Relaxed crystal structures

Pd12Cu6Sb (R-3), relaxed in r2SCAN:
{"group": "R-3", "cell": {"a": 11.82, "c": 6.691}, "sites": [["Pd", "18f", 0.0131, 0.1422, 0.6627], ["Pd", "18f", 0.0652, 0.5598, 0.6715], ["Cu", "18f", 0.034, 0.2806, 0.3302], ["Sb", "3a", 0, 0, 0]]}

Pd12Au6Sn (R-3), relaxed in r2SCAN:
{"group": "R-3", "cell": {"a": 12.295, "c": 6.931}, "sites": [["Pd", "18f", 0.0176, 0.1391, 0.6683], ["Pd", "18f", 0.072, 0.5617, 0.6663], ["Au", "18f", 0.0339, 0.2791, 0.3341], ["Sn", "3a", 0, 0, 0]]}

Li12Ag6In (R-3), relaxed in r2SCAN:
{"group": "R-3", "cell": {"a": 12.466, "c": 7.044}, "sites": [["Li", "18f", 0.0155, 0.1468, 0.6632], ["Li", "18f", 0.0652, 0.5619, 0.6801], ["Ag", "18f", 0.0329, 0.2789, 0.3201], ["In", "3a", 0, 0, 0]]}

Li (Fm-3m), relaxed in r2SCAN:
{"group": "Fm-3m", "cell": {"a": 4.379}, "sites": [["Li", "4a", 0, 0, 0]]}

Pd12PtCu6 (R-3), relaxed in r2SCAN:
{"group": "R-3", "cell": {"a": 11.773, "c": 6.628}, "sites": [["Pd", "18f", 0.0142, 0.1424, 0.6637], ["Pd", "18f", 0.0662, 0.5608, 0.6712], ["Pt", "3a", 0, 0, 0], ["Cu", "18f", 0.0342, 0.2809, 0.3308]]}

Li12Cd6In (R-3), relaxed in r2SCAN:
{"group": "R-3", "cell": {"a": 12.934, "c": 7.267}, "sites": [["Li", "18f", 0.0184, 0.144, 0.6674], ["Li", "18f", 0.0706, 0.5616, 0.6732], ["Cd", "18f", 0.0342, 0.2807, 0.3228], ["In", "3a", 0, 0, 0]]}
